Relaxed structures from a DFT study of the aqueous equilibrium [CrO2F(OH)] ⇌ [CrO3F]⁻ + H⁺

They can include metastable forms and fragments. Learned potentials proposed many of the starting structures.

A dissolved species (1 Cr, 1 F, 1 H and 3 O atoms, singlet), relaxed in B3LYP-D4 in a continuum of water:
6
pbc="F F F"
Cr -0.235 -0.314 0.093
F -1.263 0.24 1.382
O -1.065 -1.194 -0.891
O 0.927 -1.152 0.701
O 0.383 1.036 -0.785
H 1.254 1.384 -0.501

A dissolved species (1 Cr, 1 F and 3 O atoms, charge -1, singlet), relaxed in B3LYP-D4 in a continuum of water:
5
pbc="F F F"
Cr -0.017 -0.029 0.042
F 0.54 0.912 -1.359
O -0.94 0.913 0.942
O 1.264 -0.511 0.865
O -0.847 -1.285 -0.491

A dissolved species with 12 outer waters (1 Cr, 1 F, 24 H and 15 O atoms, charge -1, singlet), relaxed in B3LYP-D4 in a continuum of water:
41
pbc="F F F"
Cr 0.223 -0.011 -1.893
F 1.277 -0.151 -3.316
O -0.998 0.929 -2.261
O 1.072 0.618 -0.687
O -0.302 -1.477 -1.514
O 2.571 -0.757 1.225
H 2.376 -0.394 2.103
H 2.021 -0.228 0.606
O -1.388 -1.872 2.263
H -0.621 -2.243 1.766
H -1.432 -0.926 1.987
O -5.392 -0.791 1.424
H -4.79 -1.579 1.354
H -5.336 -0.511 2.351
O -3.774 0.612 -0.252
H -4.169 1.403 -0.649
H -4.458 0.233 0.359
O 0.735 -2.855 0.743
H 0.399 -2.495 -0.102
H 1.457 -2.234 0.983
O 3.656 4.643 0.408
H 3.557 3.774 -0.051
H 3.217 4.519 1.262
O -3.632 -2.831 0.976
H -2.823 -2.537 1.466
H -3.45 -2.566 0.044
O -1.579 0.773 1.409
H -2.355 0.791 0.799
H -1.824 1.362 2.138
O -3.128 -1.761 -1.563
H -2.152 -1.743 -1.62
H -3.363 -0.865 -1.234
O 3.45 1.73 -3.704
H 3.517 1.955 -2.748
H 2.73 1.077 -3.729
O 3.437 2.236 -0.942
H 2.552 1.844 -0.815
H 4.049 1.579 -0.524
O 4.963 0.284 0.258
H 5.512 0.616 0.984
H 4.194 -0.152 0.695

A dissolved species with 12 outer waters (1 Cr, 1 F, 24 H and 15 O atoms, charge -1, singlet), relaxed in B3LYP-D4 in a continuum of water:
41
pbc="F F F"
Cr 1.045 -0.789 -1.838
F 0.231 -0.733 -3.416
O 0.485 0.395 -0.923
O 2.609 -0.615 -2.062
O 0.738 -2.206 -1.157
O 0.734 2.16 2.819
H -0.121 2.566 2.544
H 1.39 2.465 2.147
O -2.08 1.264 -0.01
H -1.192 0.994 -0.318
H -2.447 0.451 0.429
O -1.735 3.113 1.979
H -1.883 2.483 1.229
H -1.703 3.991 1.568
O 3.103 -1.304 1.872
H 2.158 -1.027 1.957
H 3.075 -2.104 1.3
O 0.483 -0.423 1.962
H 0.55 0.5 2.32
H 0.339 -0.289 1.01
O -3.03 -1.028 1.096
H -2.735 -1.654 0.383
H -3.998 -1.077 1.089
O -2.129 -2.617 -0.916
H -1.155 -2.575 -0.872
H -2.348 -2.113 -1.739
O -3.483 1.314 -2.365
H -3.022 1.356 -1.489
H -4.428 1.341 -2.154
O 3.946 0.662 0.172
H 3.682 -0.049 0.812
H 3.599 0.344 -0.682
O 2.548 2.894 0.865
H 3.204 3.542 1.161
H 3.074 2.091 0.61
O -2.605 -1.16 -3.208
H -1.678 -0.99 -3.45
H -2.955 -0.276 -2.935
O 2.938 -3.466 0.092
H 2.642 -4.287 0.515
H 2.154 -3.144 -0.398
